Relaxed point defects in MgP2 (P41212)

Each is one defect in a periodic cell, named by the atoms that it adds and removes. Nearby atoms may have rearranged, and its site needn't be the most stable one. Unless it was free, the lattice is the bulk crystal's, which may come from another functional.

One Mg vacancy (Mg31P64, charge -2), loosely relaxed in r2SCAN:
95
Lattice="10.6239 0 0 0 10.6239 0 0 0 19.6258" pbc="T T T"
Mg 9.833 1.994 1.041
Mg 4.563 7.298 1.03
Mg 9.853 7.295 1.009
P 1.042 3.796 1.273
P 6.331 3.812 1.269
P 1.053 9.125 1.266
P 6.344 9.149 1.285
P 2.586 2.636 2.268
P 5.401 0.16 2.415
P 7.83 2.772 2.416
P 2.546 8.055 2.423
P 7.862 8.067 2.409
P 0.118 0.077 2.513
P 0.132 5.412 2.498
P 5.479 5.411 2.499
P 6.896 1.143 3.619
P 1.617 1.179 3.63
Mg 3.45 4.53 3.75
P 1.648 6.44 3.651
P 6.952 6.498 3.665
Mg 3.473 9.996 3.835
Mg 8.737 4.648 3.856
Mg 8.71 9.97 3.871
Mg 5.969 1.868 5.842
Mg 0.66 1.87 5.857
Mg 0.67 7.181 5.868
Mg 5.96 7.2 5.872
P 4.126 3.7 6.13
P 9.451 3.707 6.15
P 4.134 9.032 6.153
P 9.449 9.011 6.154
P 5.186 5.191 7.29
P 10.51 5.193 7.316
P 5.201 10.513 7.319
P 10.506 10.507 7.31
P 2.543 2.778 7.381
P 7.851 2.782 7.377
P 2.545 8.102 7.391
P 7.854 8.092 7.394
P 1.483 4.271 8.548
P 6.78 4.274 8.535
P 1.475 9.591 8.552
P 6.795 9.59 8.555
Mg 3.315 0.792 8.801
Mg 8.627 0.795 8.796
Mg 3.316 6.098 8.792
Mg 8.622 6.094 8.8
Mg 0.79 3.322 10.812
Mg 6.095 3.321 10.8
Mg 0.781 8.627 10.804
Mg 6.096 8.631 10.81
P 4.266 1.485 11.077
P 9.584 1.486 11.069
P 4.269 6.792 11.067
P 9.577 6.791 11.075
P 2.779 2.551 12.245
P 8.09 2.55 12.228
P 2.776 7.856 12.229
P 8.089 7.859 12.24
P 5.191 5.201 12.307
P 10.504 5.204 12.317
P 5.189 10.512 12.31
P 10.501 10.509 12.302
P 3.708 4.144 13.479
P 9.012 4.14 13.472
P 3.7 9.448 13.468
P 9.018 9.452 13.473
Mg 1.866 0.657 13.743
Mg 7.186 0.664 13.741
Mg 7.18 5.973 13.747
Mg 1.877 5.98 13.756
Mg 4.651 3.428 15.775
Mg 9.965 3.438 15.76
Mg 4.646 8.768 15.767
Mg 9.959 8.762 15.775
P 1.142 1.602 15.971
P 6.495 1.617 15.973
P 6.476 6.938 15.987
P 1.178 6.952 16
P 5.386 0.148 17.128
P 0.128 5.443 17.147
P 5.423 5.446 17.149
P 0.124 0.115 17.173
P 2.758 2.519 17.193
P 8.078 2.537 17.222
P 8.064 7.858 17.232
P 2.76 7.875 17.254
P 9.134 1.041 18.385
P 3.908 1.162 18.435
P 3.823 6.36 18.385
P 9.139 6.351 18.366
Mg 2.026 4.474 18.665
Mg 7.293 4.514 18.699
Mg 7.251 9.872 18.66
Mg 2.095 9.965 18.697

One Mg vacancy (Mg31P64, charge -1, atomic moments summing to 0.5 μB), loosely relaxed in r2SCAN:
95
Lattice="10.6239 0 0 0 10.6239 0 0 0 19.6258" pbc="T T T"
Mg 9.856 1.985 1.003
Mg 4.528 7.303 1.004
Mg 9.861 7.283 0.999
P 1.057 3.789 1.266
P 6.42 3.912 1.265
P 1.046 9.128 1.266
P 6.338 9.132 1.286
P 2.598 2.652 2.292
P 7.822 2.754 2.382
P 2.531 8.049 2.429
P 7.869 8.071 2.412
P 0.119 0.091 2.51
P 5.389 0.09 2.462
P 0.127 5.392 2.493
P 5.482 5.438 2.496
P 6.845 1.138 3.626
P 1.608 1.202 3.635
P 1.627 6.437 3.655
P 6.956 6.513 3.681
Mg 3.431 4.543 3.786
Mg 8.74 4.642 3.874
Mg 3.394 9.983 3.884
Mg 8.721 9.979 3.883
Mg 0.66 1.879 5.88
Mg 5.948 1.879 5.882
Mg 0.658 7.185 5.885
Mg 5.962 7.209 5.908
P 4.124 3.708 6.134
P 9.444 3.701 6.15
P 4.135 9.031 6.158
P 9.442 9.018 6.153
P 5.188 5.193 7.296
P 10.501 5.192 7.311
P 5.197 10.514 7.326
P 10.505 10.511 7.307
P 2.544 2.784 7.383
P 7.848 2.778 7.378
P 2.542 8.101 7.387
P 7.859 8.097 7.402
P 1.477 4.275 8.543
P 6.779 4.271 8.535
P 1.472 9.592 8.546
P 6.793 9.593 8.557
Mg 3.308 0.794 8.813
Mg 8.627 0.795 8.807
Mg 3.313 6.1 8.801
Mg 8.621 6.092 8.811
Mg 0.788 3.325 10.813
Mg 6.093 3.321 10.805
Mg 0.779 8.632 10.807
Mg 6.094 8.632 10.816
P 4.264 1.489 11.079
P 9.587 1.487 11.072
P 4.27 6.794 11.07
P 9.58 6.793 11.077
P 2.775 2.554 12.243
P 8.093 2.554 12.227
P 2.775 7.861 12.226
P 8.092 7.864 12.238
P 5.191 5.203 12.308
P 10.505 5.207 12.319
P 5.186 10.516 12.309
P 10.506 10.516 12.308
P 3.705 4.146 13.475
P 9.016 4.139 13.474
P 3.697 9.451 13.464
P 9.019 9.455 13.472
Mg 1.872 0.662 13.744
Mg 7.189 0.661 13.722
Mg 1.879 5.984 13.744
Mg 7.187 5.973 13.733
Mg 4.65 3.42 15.749
Mg 9.987 3.429 15.743
Mg 4.642 8.762 15.745
Mg 9.965 8.762 15.758
P 1.179 1.599 16
P 6.493 1.606 15.965
P 1.179 6.947 16
P 6.48 6.942 15.978
P 5.392 0.138 17.125
P 0.129 5.439 17.146
P 5.409 5.449 17.119
P 0.137 0.107 17.174
P 2.791 2.514 17.228
P 8.09 2.518 17.202
P 2.758 7.876 17.249
P 8.07 7.85 17.226
P 9.138 1.026 18.376
P 9.137 6.342 18.366
P 3.826 6.36 18.372
P 3.937 1.132 18.454
Mg 7.29 4.509 18.595
Mg 7.259 9.858 18.632
Mg 2.026 4.484 18.654
Mg 2.094 9.953 18.692

One P vacancy (Mg32P63, charge +1), relaxed in r2SCAN:
95
Lattice="10.6239 0 0 0 10.6239 0 0 0 19.6258" pbc="T T T"
Mg 4.559 1.982 0.974
Mg 4.439 7.311 1.044
Mg 9.894 2.163 1.066
Mg 9.892 7.369 1.079
P 6.311 9.116 1.249
P 1.039 9.208 1.212
P 6.31 3.862 1.291
P 1.11 4.201 1.587
P 2.557 2.758 2.373
P 7.803 2.776 2.43
P 2.228 7.828 2.437
P 7.832 8.083 2.403
P 5.381 0.075 2.49
P 0.115 0.159 2.458
P 5.394 5.448 2.54
P 0.973 6.026 3.023
P 6.881 1.149 3.647
P 1.636 1.188 3.619
P 6.926 6.5 3.651
Mg 3.373 4.607 3.895
Mg 3.348 9.866 3.87
Mg 8.739 9.983 3.881
Mg 8.627 4.63 3.989
Mg 0.671 7.066 5.774
Mg 0.716 1.837 5.911
Mg 5.935 1.874 5.899
Mg 5.99 7.172 5.922
P 9.514 3.667 6.137
P 4.161 8.982 6.104
P 9.493 8.959 6.086
P 4.11 3.717 6.162
P 7.879 2.757 7.339
P 5.218 5.181 7.321
P 10.548 5.169 7.302
P 2.561 8.01 7.282
P 10.548 10.443 7.257
P 5.206 10.469 7.287
P 2.564 2.762 7.421
P 7.906 8.053 7.351
P 6.824 4.243 8.52
P 1.503 9.487 8.477
P 6.833 9.556 8.493
P 1.494 4.26 8.565
Mg 3.322 0.724 8.819
Mg 8.669 0.761 8.778
Mg 3.332 6.087 8.825
Mg 8.656 6.082 8.815
Mg 0.785 3.319 10.836
Mg 6.101 3.32 10.806
Mg 0.797 8.622 10.799
Mg 6.124 8.644 10.799
P 4.273 1.482 11.07
P 9.595 1.474 11.06
P 4.286 6.814 11.076
P 9.587 6.8 11.078
P 2.791 2.56 12.236
P 8.103 2.555 12.212
P 2.792 7.878 12.235
P 8.1 7.872 12.241
P 5.213 5.219 12.309
P 10.511 5.216 12.315
P 5.211 10.525 12.305
P 10.527 10.517 12.303
P 9.018 4.143 13.458
P 3.72 4.154 13.465
P 3.726 9.462 13.472
P 9.034 9.462 13.471
Mg 1.894 0.675 13.734
Mg 7.209 0.68 13.721
Mg 1.887 5.985 13.727
Mg 7.203 5.988 13.748
Mg 4.651 3.465 15.748
Mg 9.97 3.467 15.728
Mg 4.692 8.752 15.733
Mg 9.969 8.765 15.755
P 6.51 1.65 15.993
P 1.188 1.654 16.005
P 1.173 6.925 16.005
P 6.546 6.941 16.054
P 5.458 0.142 17.136
P 0.099 0.175 17.156
P 8.083 2.591 17.237
P 0.139 5.431 17.183
P 5.43 5.459 17.171
P 2.776 7.856 17.215
P 2.762 2.566 17.274
P 8.132 7.853 17.317
P 3.857 1.043 18.37
P 9.184 1.138 18.426
P 3.832 6.378 18.393
P 9.2 6.335 18.465
Mg 2.014 9.872 18.576
Mg 2 4.571 18.728
Mg 7.304 4.565 18.659
Mg 7.345 9.898 18.66

One P vacancy (Mg32P63, charge -1), relaxed in r2SCAN:
95
Lattice="10.6239 0 0 0 10.6239 0 0 0 19.6258" pbc="T T T"
Mg 9.791 1.937 0.907
Mg 4.374 2.002 1.057
Mg 4.485 7.246 1.122
P 1.095 9.168 1.235
P 6.264 3.776 1.324
P 0.491 4.03 1.298
P 6.373 9.031 1.274
Mg 10.305 6.951 1.352
P 2.256 3.039 2.245
P 7.965 7.981 2.347
P 0.13 0.125 2.447
P 7.794 2.652 2.371
P 5.42 0.04 2.477
P 2.482 8.106 2.529
P 5.466 5.383 2.635
P 1.599 1.331 3.518
Mg 9.141 4.537 3.535
P 6.909 1.086 3.644
P 7.132 6.366 3.636
P 1.273 6.604 3.607
Mg 3.158 4.85 3.851
Mg 8.789 9.903 3.853
Mg 3.388 10.045 3.896
Mg 0.7 1.907 5.848
Mg 5.945 1.952 5.824
Mg 6.055 7.198 5.835
Mg 0.716 7.276 5.916
P 9.543 3.786 6.044
P 4.086 3.782 6.072
P 4.175 9.063 6.149
P 9.47 9.057 6.179
P 7.909 2.833 7.236
P 5.196 5.234 7.259
P 10.546 5.24 7.293
P 5.225 10.576 7.293
P 10.556 10.554 7.3
P 2.57 2.818 7.368
P 2.605 8.142 7.424
P 7.87 8.153 7.41
P 6.807 4.269 8.447
P 1.488 4.289 8.542
P 6.808 9.666 8.549
P 1.514 9.638 8.559
Mg 8.657 0.868 8.744
Mg 3.345 0.833 8.796
Mg 3.334 6.106 8.8
Mg 8.633 6.111 8.774
Mg 0.796 3.324 10.803
Mg 6.117 3.337 10.759
Mg 0.789 8.638 10.8
Mg 6.106 8.65 10.792
P 4.287 1.492 11.082
P 9.587 1.488 11.065
P 4.284 6.798 11.077
P 9.571 6.799 11.068
P 2.793 2.557 12.235
P 8.09 2.558 12.213
P 2.786 7.859 12.237
P 8.079 7.854 12.244
P 5.212 5.205 12.311
P 10.503 5.209 12.302
P 5.199 10.511 12.316
P 10.498 10.511 12.309
P 3.717 4.149 13.474
P 9.014 4.143 13.458
P 3.72 9.437 13.487
P 9.012 9.446 13.478
Mg 1.887 0.654 13.719
Mg 7.189 0.671 13.726
Mg 1.874 5.968 13.734
Mg 7.184 5.974 13.783
Mg 9.945 3.414 15.728
Mg 9.955 8.678 15.75
Mg 4.622 3.443 15.778
Mg 4.674 8.691 15.78
P 1.17 1.605 15.968
P 6.453 1.61 15.98
P 1.178 6.875 16.011
P 6.519 6.856 16.111
P 0.108 0.084 17.081
P 5.421 0.103 17.146
P 0.105 5.376 17.142
P 8.06 2.507 17.215
P 2.731 2.518 17.253
P 5.42 5.371 17.253
P 2.78 7.769 17.264
P 8.136 7.773 17.34
P 9.117 0.967 18.307
P 3.82 1.016 18.376
P 3.772 6.259 18.468
P 9.246 6.29 18.511
Mg 1.994 9.815 18.601
Mg 7.344 4.489 18.731
Mg 7.3 9.785 18.668
Mg 1.824 4.403 18.771

One interstitial P atom (Mg32P65, charge +1), loosely relaxed in r2SCAN:
97
Lattice="10.6239 0 0 0 10.6239 0 0 0 19.6258" pbc="T T T"
P 2.09 2.619 0.628
Mg 4.668 2.072 0.752
Mg 9.792 7.433 0.914
Mg 9.682 1.749 1.022
Mg 4.555 7.338 0.952
P 6.311 9.213 1.201
P 6.38 3.871 1.25
P 1.062 9.157 1.268
P 0.524 3.646 1.881
P 5.345 0.195 2.407
P 7.797 2.75 2.45
P 2.575 8.098 2.387
P 7.785 8.134 2.372
P 5.41 5.443 2.456
P 0.106 5.667 2.532
P 0.071 0 2.582
P 2.223 2.771 2.836
P 6.818 1.176 3.648
P 6.886 6.53 3.613
P 1.684 6.562 3.684
P 1.534 0.947 3.841
Mg 8.696 4.694 3.904
Mg 3.505 9.913 3.916
Mg 3.508 4.75 3.994
Mg 8.637 9.954 3.964
Mg 5.961 1.867 5.939
Mg 0.659 7.234 5.936
Mg 5.995 7.179 5.93
Mg 0.619 1.858 6.039
P 9.463 3.718 6.13
P 4.141 3.682 6.184
P 4.172 8.993 6.172
P 9.429 9.011 6.186
P 5.219 5.177 7.316
P 10.522 5.206 7.294
P 5.209 10.493 7.329
P 2.55 2.78 7.424
P 7.883 2.775 7.365
P 2.569 8.083 7.392
P 7.859 8.079 7.427
P 10.493 10.474 7.373
P 1.475 4.29 8.546
P 6.814 4.254 8.534
P 1.498 9.562 8.554
P 6.796 9.583 8.566
Mg 3.321 0.767 8.829
Mg 8.613 0.787 8.834
Mg 3.329 6.089 8.811
Mg 8.641 6.076 8.825
Mg 0.797 3.325 10.809
Mg 6.112 3.309 10.797
Mg 0.792 8.602 10.8
Mg 6.103 8.624 10.814
P 4.286 6.799 11.047
P 4.299 1.474 11.062
P 9.608 1.49 11.056
P 9.604 6.773 11.068
P 2.802 2.553 12.199
P 8.114 2.556 12.206
P 2.79 7.852 12.208
P 8.111 7.856 12.207
P 5.212 5.209 12.267
P 10.524 5.2 12.318
P 5.208 10.51 12.302
P 10.523 10.505 12.266
P 3.721 4.152 13.417
P 3.708 9.442 13.437
P 9.045 9.439 13.434
P 9.024 4.137 13.457
Mg 1.895 0.648 13.658
Mg 7.238 0.645 13.661
Mg 1.902 5.973 13.713
Mg 7.208 5.964 13.674
Mg 4.733 3.436 15.616
Mg 9.979 3.441 15.71
Mg 4.664 8.705 15.663
Mg 9.995 8.722 15.685
P 1.15 1.581 15.899
P 6.562 1.633 15.899
P 6.506 6.896 15.939
P 1.203 6.901 15.995
P 5.482 0.113 16.986
P 2.819 2.492 17.015
P 0.136 0.099 17.101
P 5.443 5.417 17.102
P 8.099 2.52 17.207
P 0.152 5.411 17.168
P 8.098 7.814 17.169
P 2.782 7.862 17.214
P 3.892 1.023 18.196
P 9.146 0.993 18.323
P 3.884 6.377 18.346
P 9.156 6.34 18.356
Mg 2.171 4.5 18.465
Mg 7.293 9.815 18.538
Mg 7.329 4.528 18.598
Mg 2.025 9.908 18.63

One interstitial P atom (Mg32P65, charge +3), relaxed in r2SCAN:
97
Lattice="10.6239 0 0 0 10.6239 0 0 0 19.6258" pbc="T T T"
Mg 4.711 2.009 0.945
Mg 9.775 1.893 0.953
Mg 4.547 7.35 1.026
Mg 9.787 7.336 1.008
P 6.408 3.863 1.23
P 0.881 3.825 1.275
P 1.007 9.118 1.317
P 6.341 9.173 1.253
P 2.46 2.744 2.321
P 7.861 2.765 2.409
P 7.821 8.109 2.423
P 0.088 0.102 2.52
P 5.416 0.136 2.488
P 5.452 5.431 2.454
P 2.537 8.103 2.453
P 0.126 5.513 2.569
P 1.63 1.168 3.6
P 6.902 1.202 3.646
P 1.691 6.462 3.65
P 6.915 6.5 3.637
Mg 3.558 4.668 3.946
Mg 8.696 4.644 3.963
Mg 3.473 9.967 3.961
Mg 8.701 9.975 3.958
Mg 5.985 1.846 5.948
Mg 0.666 1.877 5.94
Mg 5.98 7.17 5.932
Mg 0.664 7.156 5.961
P 9.458 8.978 6.149
P 4.137 3.638 6.166
P 9.456 3.676 6.167
P 4.151 8.985 6.18
P 5.193 5.156 7.295
P 10.517 5.162 7.326
P 5.216 10.476 7.331
P 10.529 10.474 7.289
P 2.548 2.747 7.407
P 7.873 2.755 7.403
P 2.568 8.062 7.407
P 7.877 8.063 7.394
P 6.788 4.252 8.535
P 1.476 9.554 8.54
P 1.484 4.245 8.552
P 6.809 9.554 8.55
Mg 3.316 0.747 8.821
Mg 8.639 0.752 8.817
Mg 3.322 6.057 8.831
Mg 8.623 6.071 8.821
Mg 0.745 3.313 10.804
Mg 6.057 3.321 10.798
Mg 0.751 8.639 10.813
Mg 6.07 8.619 10.801
P 4.245 1.483 11.073
P 9.551 1.474 11.092
P 4.25 6.786 11.095
P 9.555 6.807 11.074
P 2.745 2.544 12.219
P 8.059 2.567 12.225
P 2.753 7.87 12.227
P 8.063 7.874 12.229
P 5.153 5.19 12.335
P 10.475 5.213 12.294
P 5.163 10.514 12.296
P 10.472 10.527 12.343
P 8.986 4.15 13.449
P 3.635 4.132 13.464
P 3.677 9.456 13.458
P 8.975 9.453 13.479
Mg 1.877 0.664 13.689
Mg 7.155 0.66 13.665
Mg 1.844 5.98 13.677
Mg 7.171 5.979 13.692
Mg 9.965 3.469 15.668
Mg 4.671 3.556 15.68
Mg 4.648 8.694 15.659
Mg 9.974 8.697 15.669
P 1.167 1.627 16.029
P 6.459 1.685 15.976
P 1.198 6.896 15.979
P 6.506 6.914 15.988
P 0.101 0.084 17.106
P 5.514 0.12 17.06
P 0.137 5.411 17.143
P 8.101 2.53 17.173
P 5.433 5.453 17.17
P 8.111 7.818 17.209
P 2.765 7.855 17.209
P 2.743 2.452 17.315
P 9.119 1.003 18.312
P 3.824 0.871 18.357
P 9.173 6.336 18.38
P 3.867 6.411 18.394
Mg 7.348 4.541 18.6
Mg 7.338 9.784 18.624
Mg 2.011 4.723 18.692
Mg 1.89 9.763 18.67
P 2.074 2.073 19.614

One interstitial P atom (Mg32P65, charge -1), relaxed in r2SCAN:
97
Lattice="10.6239 0 0 0 10.6239 0 0 0 19.6258" pbc="T T T"
P 1.791 2.842 0.884
P 0.241 4.516 0.919
Mg 4.493 2.02 1.013
Mg 9.927 2.035 1.025
Mg 9.875 7.228 1.015
Mg 4.547 7.286 0.973
P 6.376 9.102 1.236
P 6.376 3.788 1.256
P 1.005 9.131 1.263
P 5.433 0.067 2.44
P 7.857 2.715 2.435
P 7.839 8.006 2.394
P 2.556 8.089 2.353
P 5.408 5.372 2.464
P 0.082 0.066 2.55
P 2.684 2.522 2.775
P 0.054 5.545 2.8
P 6.898 1.122 3.644
P 6.861 6.462 3.642
P 1.751 6.549 3.698
P 1.563 0.922 3.847
Mg 3.422 4.646 3.914
Mg 3.49 9.882 3.895
Mg 8.708 9.9 3.904
Mg 8.65 4.625 3.957
Mg 5.963 1.856 5.892
Mg 0.677 7.193 5.911
Mg 5.966 7.16 5.914
Mg 0.619 1.852 5.974
P 4.141 3.695 6.18
P 9.431 3.688 6.193
P 4.155 8.981 6.187
P 9.448 8.998 6.19
P 5.201 5.178 7.341
P 10.505 5.189 7.33
P 5.202 10.487 7.326
P 2.544 2.777 7.412
P 7.841 2.761 7.422
P 2.55 8.088 7.423
P 7.852 8.069 7.41
P 10.485 10.481 7.376
P 1.48 4.277 8.563
P 6.788 4.262 8.578
P 1.488 9.58 8.575
P 6.791 9.568 8.562
Mg 3.319 0.78 8.817
Mg 8.604 0.769 8.84
Mg 3.316 6.092 8.821
Mg 8.623 6.082 8.827
Mg 0.784 3.329 10.818
Mg 6.088 3.319 10.823
Mg 0.785 8.627 10.816
Mg 6.094 8.636 10.818
P 4.272 1.487 11.076
P 9.585 1.5 11.066
P 4.278 6.806 11.067
P 9.586 6.799 11.075
P 2.783 2.562 12.23
P 8.089 2.557 12.223
P 2.785 7.868 12.222
P 8.094 7.871 12.225
P 5.2 5.219 12.3
P 10.501 5.211 12.316
P 5.194 10.524 12.314
P 10.504 10.525 12.288
P 9.014 9.472 13.446
P 3.709 4.161 13.453
P 9.001 4.151 13.459
P 3.699 9.46 13.461
Mg 1.873 0.664 13.709
Mg 7.195 0.676 13.728
Mg 1.882 5.992 13.724
Mg 7.19 5.992 13.727
Mg 4.695 3.47 15.704
Mg 9.959 3.464 15.719
Mg 4.647 8.79 15.741
Mg 9.968 8.811 15.714
P 1.148 1.631 15.929
P 1.188 7.022 15.934
P 6.518 1.65 15.972
P 6.468 6.962 15.958
P 0.103 5.51 17.025
P 0.105 0.166 17.133
P 5.418 0.176 17.119
P 2.766 2.587 17.09
P 5.445 5.464 17.142
P 8.09 2.569 17.23
P 2.764 7.908 17.226
P 8.067 7.913 17.154
P 3.821 1.128 18.312
P 3.822 6.382 18.346
P 9.156 6.428 18.296
P 9.148 1.076 18.389
Mg 1.985 4.587 18.579
Mg 7.307 9.875 18.618
Mg 7.378 4.577 18.669
Mg 1.986 9.941 18.666

One interstitial P atom (Mg32P65, charge +2, atomic moments summing to 0.5 μB), relaxed in r2SCAN:
97
Lattice="10.6239 0 0 0 10.6239 0 0 0 19.6258" pbc="T T T"
P 1.862 1.861 0.002
Mg 4.72 1.957 0.904
Mg 9.784 2.004 0.919
Mg 9.777 7.31 1.031
Mg 4.513 7.366 1.01
P 6.398 3.845 1.242
P 0.742 4.081 1.26
P 0.982 9.105 1.305
P 6.299 9.208 1.25
P 2.346 2.825 2.065
P 7.859 2.786 2.442
P 5.414 5.431 2.422
P 7.778 8.107 2.391
P 0.059 0.128 2.464
P 5.414 0.158 2.537
P 2.522 8.123 2.456
P 0.047 5.576 2.725
P 1.618 1.249 3.471
P 6.843 6.526 3.622
P 6.925 1.201 3.675
P 1.689 6.521 3.727
Mg 3.512 4.691 3.892
Mg 3.427 10.016 3.94
Mg 8.704 9.963 3.914
Mg 8.633 4.69 4.008
Mg 0.649 1.91 5.85
Mg 5.933 7.216 5.911
Mg 5.985 1.857 5.952
Mg 0.672 7.18 5.997
P 4.121 3.647 6.12
P 9.446 8.983 6.13
P 9.423 3.696 6.193
P 4.106 9.035 6.194
P 10.515 10.505 7.242
P 5.167 5.174 7.255
P 10.503 5.174 7.348
P 2.529 2.747 7.362
P 7.854 2.769 7.44
P 7.858 8.074 7.376
P 5.204 10.502 7.352
P 2.554 8.106 7.457
P 1.489 4.239 8.539
P 6.743 4.279 8.532
P 1.44 9.613 8.549
P 6.804 9.559 8.554
Mg 3.301 0.783 8.825
Mg 8.649 0.752 8.811
Mg 3.32 6.061 8.825
Mg 8.599 6.083 8.821
Mg 0.785 3.299 10.802
Mg 6.063 3.32 10.802
Mg 0.753 8.648 10.817
Mg 6.084 8.599 10.807
P 9.615 1.439 11.079
P 4.241 1.488 11.088
P 4.28 6.742 11.094
P 9.56 6.803 11.074
P 8.106 2.553 12.17
P 2.771 7.853 12.187
P 2.749 2.528 12.266
P 10.504 5.203 12.274
P 8.075 7.858 12.251
P 5.175 10.503 12.279
P 5.175 5.166 12.372
P 10.508 10.514 12.386
P 9.037 4.105 13.432
P 3.698 9.422 13.434
P 3.649 4.12 13.508
P 8.985 9.446 13.497
Mg 7.182 0.671 13.631
Mg 7.217 5.932 13.717
Mg 1.859 5.984 13.674
Mg 1.912 0.648 13.778
Mg 4.691 8.631 15.62
Mg 10.018 3.426 15.686
Mg 4.693 3.51 15.735
Mg 9.965 8.702 15.713
P 6.523 1.687 15.902
P 6.527 6.842 16.005
P 1.204 6.924 15.952
P 1.251 1.616 16.157
P 5.577 0.046 16.902
P 0.16 5.413 17.09
P 0.13 0.057 17.164
P 8.126 2.521 17.171
P 5.433 5.412 17.205
P 8.109 7.776 17.236
P 2.788 7.857 17.186
P 2.826 2.346 17.562
P 9.106 0.98 18.321
P 4.082 0.742 18.367
P 9.21 6.298 18.377
P 3.847 6.395 18.385
Mg 7.368 4.512 18.618
Mg 7.311 9.775 18.596
Mg 1.958 4.718 18.723
Mg 2.007 9.782 18.707

Mg in place of one P atom (Mg33P63, charge +1), relaxed in r2SCAN:
96
Lattice="10.6239 0 0 0 10.6239 0 0 0 19.6258" pbc="T T T"
Mg 4.647 2.065 0.913
Mg 4.593 7.438 0.964
Mg 9.82 7.389 0.952
Mg 8.602 0.76 1.167
P 1.043 9.184 1.247
P 6.496 9.389 1.238
P 6.476 3.911 1.261
P 2.552 2.873 2.001
Mg 0.075 3.162 2.145
P 5.478 5.51 2.426
P 2.559 8.143 2.408
P 7.886 8.2 2.411
P 0.129 0.112 2.507
P 5.522 0.284 2.522
P 7.979 2.901 2.458
P 0.025 5.626 2.47
P 1.664 1.368 3.417
P 1.65 6.526 3.627
P 6.851 6.667 3.622
P 7.076 1.244 3.693
Mg 3.397 4.636 3.694
Mg 3.449 10.061 3.877
Mg 8.741 4.997 3.997
Mg 8.836 9.94 4.05
Mg 0.699 1.925 5.826
Mg 6.002 1.952 5.929
Mg 0.762 7.217 5.904
Mg 5.946 7.286 5.926
P 4.135 3.736 6.028
P 9.482 3.768 6.112
P 9.505 8.978 6.223
P 4.143 9.119 6.155
P 5.204 5.211 7.215
P 2.582 2.802 7.31
P 10.553 5.232 7.301
P 10.558 10.546 7.277
P 5.247 10.577 7.315
P 7.911 2.823 7.359
P 7.869 8.109 7.43
P 2.597 8.163 7.411
P 1.52 4.273 8.503
P 6.777 4.293 8.484
P 1.511 9.656 8.549
P 6.817 9.634 8.558
Mg 3.346 0.847 8.8
Mg 8.669 0.827 8.792
Mg 3.348 6.107 8.774
Mg 8.637 6.088 8.812
Mg 0.806 3.336 10.788
Mg 6.1 3.328 10.774
Mg 0.775 8.643 10.787
Mg 6.087 8.634 10.802
P 4.272 1.498 11.075
P 9.604 1.499 11.062
P 4.264 6.792 11.052
P 9.578 6.797 11.069
P 2.777 2.557 12.231
P 8.099 2.566 12.203
P 2.76 7.852 12.204
P 8.085 7.864 12.227
P 5.186 5.199 12.279
P 10.511 5.211 12.3
P 5.175 10.509 12.294
P 10.51 10.522 12.295
P 3.678 9.441 13.439
P 9.026 4.141 13.459
P 3.702 4.151 13.454
P 9.019 9.456 13.452
Mg 1.872 0.667 13.719
Mg 7.189 0.661 13.665
Mg 7.177 5.948 13.689
Mg 1.877 5.965 13.719
Mg 4.583 3.429 15.73
Mg 9.947 3.418 15.741
Mg 4.592 8.662 15.678
Mg 9.985 8.668 15.678
P 6.436 1.613 15.907
P 1.15 1.579 16.016
P 1.173 6.814 16.041
P 6.414 6.829 15.969
P 5.347 0.1 17.001
P 0.081 0.059 17.13
P 8.057 7.763 17.122
P 8.013 2.492 17.188
P 5.375 5.374 17.189
P 2.723 2.508 17.271
P 0.122 5.354 17.258
P 2.74 7.791 17.258
P 9.13 1.046 18.334
P 3.866 1.001 18.354
P 3.807 6.324 18.447
P 9.117 6.351 18.378
Mg 7.261 9.803 18.362
Mg 7.339 4.515 18.587
Mg 1.995 9.852 18.614
Mg 1.991 4.413 18.847
